Relaxed structures from a DFT study of SiMe3(NMe2) adsorbed on bare Ge(100), with buckled dimers (p(2×2))

They can include metastable forms and reference structures, such as a clean host or a free molecule. Learned potentials proposed many of the starting structures, and made any amorphous part.

A slab (C5Ge56H31NSi), relaxed in r2SCAN+rVV10 with the first 32 atoms held:
94
Lattice="11.3135 0 0 0 11.3135 0 0 0 31" pbc="T T F"
H 3.683 0.842 5.007
H 9.322 0.855 5
H 4.815 1.974 5.007
H 10.459 1.992 5
H 0.855 3.665 5
H 6.498 3.683 5.007
H 1.992 4.802 5
H 7.63 4.815 5.007
H 3.665 6.511 5
H 9.34 6.498 5.007
H 4.802 7.649 5
H 10.472 7.63 5.007
H 0.842 9.34 5.007
H 6.511 9.322 5
H 1.974 10.472 5.007
H 7.649 10.459 5
Ge 2.828 0 5.938
Ge 8.485 0 5.938
Ge 0 2.828 5.938
Ge 5.657 2.828 5.938
Ge 2.828 5.657 5.938
Ge 8.485 5.657 5.938
Ge 0 8.485 5.938
Ge 5.657 8.485 5.938
Ge 1.414 1.414 7.353
Ge 7.071 1.414 7.353
Ge 4.243 4.243 7.353
Ge 9.899 4.243 7.353
Ge 1.414 7.071 7.353
Ge 7.071 7.071 7.353
Ge 4.243 9.899 7.353
Ge 9.899 9.899 7.353
Ge 11.303 0.01 8.757
Ge 8.526 2.788 8.755
Ge 2.785 2.873 8.763
Ge 0.009 5.651 8.761
Ge 5.65 5.664 8.761
Ge 2.881 8.433 8.755
Ge 8.441 8.529 8.764
Ge 5.662 11.305 8.761
Ge 4.231 1.444 10.087
Ge 7.094 4.219 10.082
Ge 9.87 7.083 10.087
Ge 1.441 9.873 10.06
Ge 9.916 1.399 10.253
Ge 1.395 4.271 10.265
Ge 4.268 7.045 10.268
Ge 7.043 9.919 10.265
Ge 0.006 8.49 11.447
Ge 2.824 11.308 11.448
Ge 5.646 2.85 11.472
Ge 8.465 5.667 11.471
Ge 8.466 0.022 11.708
Ge 11.292 2.848 11.71
Ge 2.839 5.651 11.734
Ge 5.663 8.475 11.733
Ge 1.548 1.449 13.017
Ge 1.446 7.233 13.048
Ge 9.865 9.768 13.016
Ge 4.081 9.869 13.048
Ge 7.096 1.593 13.06
Ge 4.257 4.094 13.057
Ge 9.722 4.219 13.061
Ge 7.221 7.057 13.054
Ge 4.959 0.696 13.808
Ge 10.618 6.356 13.808
Ge 0.668 10.646 13.819
Ge 6.23 5.085 14.2
Ge 3.259 2.358 14.598
Ge 8.956 8.058 14.596
Ge 8.057 3.256 14.7
Ge 2.35 8.964 14.652
H 5.213 7.794 15.148
H 3.51 6.063 15.18
H 3.751 4.587 16.132
C 3.962 5.654 16.086
N 5.427 5.896 16.063
C 5.635 7.366 16.06
H 6.697 7.604 16.099
H 8.486 5.403 16.524
H 5.933 2.857 16.577
H 3.515 6.162 16.945
H 5.12 7.817 16.913
C 5.8 3.336 17.548
Si 6.214 5.148 17.54
C 8.024 5.567 17.499
H 8.196 6.609 17.781
H 4.769 3.168 17.869
H 8.553 4.935 18.216
H 6.458 2.823 18.254
H 4.385 5.766 19.139
C 5.459 5.941 19.054
H 5.64 7.016 19.105
H 5.927 5.495 19.936

A slab (C5Ge56H31NSi), relaxed in r2SCAN+rVV10 with the first 32 atoms held:
94
Lattice="11.3135 0 0 0 11.3135 0 0 0 31" pbc="T T F"
H 3.683 0.842 5.007
H 9.322 0.855 5
H 4.815 1.974 5.007
H 10.459 1.992 5
H 0.855 3.665 5
H 6.498 3.683 5.007
H 1.992 4.802 5
H 7.63 4.815 5.007
H 3.665 6.511 5
H 9.34 6.498 5.007
H 4.802 7.649 5
H 10.472 7.63 5.007
H 0.842 9.34 5.007
H 6.511 9.322 5
H 1.974 10.472 5.007
H 7.649 10.459 5
Ge 2.828 0 5.938
Ge 8.485 0 5.938
Ge 0 2.828 5.938
Ge 5.657 2.828 5.938
Ge 2.828 5.657 5.938
Ge 8.485 5.657 5.938
Ge 0 8.485 5.938
Ge 5.657 8.485 5.938
Ge 1.414 1.414 7.353
Ge 7.071 1.414 7.353
Ge 4.243 4.243 7.353
Ge 9.899 4.243 7.353
Ge 1.414 7.071 7.353
Ge 7.071 7.071 7.353
Ge 4.243 9.899 7.353
Ge 9.899 9.899 7.353
Ge 11.303 0.01 8.755
Ge 8.522 2.789 8.753
Ge 2.788 2.872 8.766
Ge 0.014 5.65 8.761
Ge 5.651 5.661 8.762
Ge 2.885 8.427 8.752
Ge 8.441 8.527 8.765
Ge 5.662 11.306 8.764
Ge 1.445 9.87 10.048
Ge 4.237 1.45 10.096
Ge 7.092 4.216 10.087
Ge 9.876 7.083 10.084
Ge 9.911 1.401 10.246
Ge 1.403 4.274 10.268
Ge 4.27 7.041 10.272
Ge 7.038 9.914 10.267
Ge 0.016 8.49 11.439
Ge 2.832 11.295 11.435
Ge 5.644 2.86 11.498
Ge 8.478 5.658 11.466
Ge 8.458 0.029 11.701
Ge 11.288 2.851 11.697
Ge 5.663 8.464 11.741
Ge 2.844 5.653 11.751
Ge 1.54 1.44 12.98
Ge 7.227 7.035 13.048
Ge 9.864 9.776 12.991
Ge 7.099 1.59 13.074
Ge 4.254 4.101 13.103
Ge 9.727 4.213 13.066
Ge 1.443 7.239 13.055
Ge 4.079 9.859 13.051
Ge 4.954 0.689 13.799
Ge 10.613 6.362 13.807
Ge 0.657 10.653 13.805
Ge 6.28 5.045 14.219
Ge 3.228 2.326 14.58
Ge 8.955 8.081 14.569
Ge 8.08 3.239 14.716
Ge 2.333 8.98 14.655
H 4.493 7.24 15.236
H 2.882 5.228 15.362
H 6.135 7.865 15.491
C 5.338 7.259 15.922
N 5.827 5.875 16.158
H 7.879 6.405 16.278
H 5.502 2.779 16.361
C 2.92 5.307 16.449
H 2.596 6.315 16.723
H 2.195 4.594 16.848
C 7.116 5.932 16.899
H 5.018 7.723 16.861
H 7.443 4.925 17.154
Si 4.596 4.968 17.174
C 5.184 3.21 17.311
H 4.379 2.582 17.697
H 6.999 6.529 17.808
H 6.024 3.148 18.008
C 4.621 5.706 18.893
H 4.438 6.782 18.907
H 5.547 5.505 19.433
H 3.808 5.24 19.459

A slab (C5Ge56H31NSi), relaxed in r2SCAN+rVV10 with the first 32 atoms held:
94
Lattice="11.3135 0 0 0 11.3135 0 0 0 31" pbc="T T F"
H 3.683 0.842 5.007
H 9.322 0.855 5
H 4.815 1.974 5.007
H 10.459 1.992 5
H 0.855 3.665 5
H 6.498 3.683 5.007
H 1.992 4.802 5
H 7.63 4.815 5.007
H 3.665 6.511 5
H 9.34 6.498 5.007
H 4.802 7.649 5
H 10.472 7.63 5.007
H 0.842 9.34 5.007
H 6.511 9.322 5
H 1.974 10.472 5.007
H 7.649 10.459 5
Ge 2.828 0 5.938
Ge 8.485 0 5.938
Ge 0 2.828 5.938
Ge 5.657 2.828 5.938
Ge 2.828 5.657 5.938
Ge 8.485 5.657 5.938
Ge 0 8.485 5.938
Ge 5.657 8.485 5.938
Ge 1.414 1.414 7.353
Ge 7.071 1.414 7.353
Ge 4.243 4.243 7.353
Ge 9.899 4.243 7.353
Ge 1.414 7.071 7.353
Ge 7.071 7.071 7.353
Ge 4.243 9.899 7.353
Ge 9.899 9.899 7.353
Ge 11.308 0.011 8.764
Ge 8.532 2.788 8.756
Ge 2.774 2.883 8.761
Ge 0.007 5.65 8.766
Ge 5.645 5.662 8.764
Ge 2.869 8.438 8.756
Ge 8.45 8.52 8.76
Ge 5.668 11.302 8.752
Ge 4.218 1.437 10.057
Ge 7.109 4.231 10.081
Ge 9.88 7.09 10.1
Ge 1.425 9.861 10.081
Ge 7.055 9.915 10.246
Ge 9.937 1.419 10.262
Ge 1.385 4.272 10.283
Ge 4.238 7.033 10.262
Ge 5.662 2.822 11.433
Ge 2.834 11.307 11.434
Ge 8.512 5.63 11.488
Ge 0.027 8.457 11.488
Ge 5.658 8.459 11.679
Ge 8.511 11.312 11.678
Ge 11.306 2.857 11.767
Ge 2.8 5.664 11.767
Ge 1.588 1.428 13.034
Ge 7.123 1.549 13
Ge 4.229 4.069 13.034
Ge 7.21 7.093 13.024
Ge 4.106 9.846 13.001
Ge 9.879 9.76 13.023
Ge 9.749 4.277 13.13
Ge 1.38 7.221 13.13
Ge 5.015 0.641 13.769
Ge 6.352 4.957 13.827
Ge 0.7 10.618 13.827
Ge 10.63 6.341 14.247
Ge 3.353 2.303 14.602
Ge 8.005 3.234 14.625
Ge 8.813 8.159 14.609
Ge 2.421 8.964 14.626
H 0.239 3.101 15.122
H 2.552 5.427 15.141
C 0.28 3.139 16.212
C 2.51 5.361 16.23
N 10.931 6.034 16.373
H 0.98 2.365 16.536
H 3.277 4.646 16.539
H 9.274 4.708 16.522
H 0.953 7.684 16.526
H 10.602 2.881 16.594
H 2.776 6.34 16.636
H 8.873 6.43 16.662
H 10.546 8.094 16.664
Si 0.866 4.777 16.854
C 9.603 5.663 16.929
C 11.309 7.36 16.932
H 9.658 5.599 18.02
H 0.058 7.303 18.022
C 0.925 4.702 18.72
H 1.68 3.957 18.988
H 11.299 4.381 19.172
H 1.229 5.643 19.182

A slab (C5Ge56H31NSi), relaxed in r2SCAN+rVV10 with the first 32 atoms held:
94
Lattice="11.3135 0 0 0 11.3135 0 0 0 31" pbc="T T F"
H 3.683 0.842 5.007
H 9.322 0.855 5
H 4.815 1.974 5.007
H 10.459 1.992 5
H 0.855 3.665 5
H 6.498 3.683 5.007
H 1.992 4.802 5
H 7.63 4.815 5.007
H 3.665 6.511 5
H 9.34 6.498 5.007
H 4.802 7.649 5
H 10.472 7.63 5.007
H 0.842 9.34 5.007
H 6.511 9.322 5
H 1.974 10.472 5.007
H 7.649 10.459 5
Ge 2.828 0 5.938
Ge 8.485 0 5.938
Ge 0 2.828 5.938
Ge 5.657 2.828 5.938
Ge 2.828 5.657 5.938
Ge 8.485 5.657 5.938
Ge 0 8.485 5.938
Ge 5.657 8.485 5.938
Ge 1.414 1.414 7.353
Ge 7.071 1.414 7.353
Ge 4.243 4.243 7.353
Ge 9.899 4.243 7.353
Ge 1.414 7.071 7.353
Ge 7.071 7.071 7.353
Ge 4.243 9.899 7.353
Ge 9.899 9.899 7.353
Ge 11.304 0.009 8.758
Ge 8.527 2.784 8.761
Ge 2.785 2.874 8.76
Ge 0.011 5.65 8.759
Ge 5.651 5.662 8.762
Ge 2.875 8.436 8.759
Ge 8.44 8.53 8.76
Ge 5.665 11.305 8.76
Ge 4.228 1.443 10.08
Ge 7.097 4.22 10.087
Ge 9.882 7.096 10.078
Ge 1.44 9.879 10.072
Ge 9.918 1.391 10.261
Ge 1.393 4.266 10.261
Ge 4.264 7.044 10.264
Ge 7.046 9.92 10.263
Ge 2.832 0.002 11.453
Ge 5.649 2.838 11.477
Ge 8.49 5.668 11.463
Ge 0 8.496 11.463
Ge 8.476 0.005 11.721
Ge 11.305 2.836 11.712
Ge 2.825 5.656 11.727
Ge 5.658 8.478 11.72
Ge 1.55 1.433 13.033
Ge 7.221 7.076 13.039
Ge 4.093 9.871 13.045
Ge 7.108 1.579 13.067
Ge 4.201 4.08 13.062
Ge 9.741 4.213 13.057
Ge 1.437 7.231 13.051
Ge 9.845 9.739 13.06
Ge 4.969 0.692 13.822
Ge 10.617 6.349 13.839
Ge 0.67 10.617 13.827
Ge 6.305 4.984 13.942
Ge 3.259 2.354 14.639
Ge 2.375 8.946 14.644
Ge 8.055 3.271 14.688
Ge 8.911 8.026 14.659
H 2.743 5.95 15.66
H 5.776 5.695 15.763
H 2.086 4.528 16.476
C 2.302 5.593 16.596
H 5.111 3.396 16.73
H 1.354 6.123 16.729
C 5.95 5.966 16.876
H 5.827 7.048 16.918
H 6.996 5.697 17.053
H 3.889 8.286 17.447
C 5.299 3.841 17.723
N 5.059 5.271 17.719
H 6.342 3.63 17.983
Si 3.449 5.903 18.04
H 4.652 3.342 18.442
C 3.625 7.732 18.35
H 2.669 8.136 18.694
H 4.373 7.938 19.119
H 2.582 3.98 19.373
C 2.796 5.034 19.556
H 1.858 5.502 19.867
H 3.495 5.102 20.392
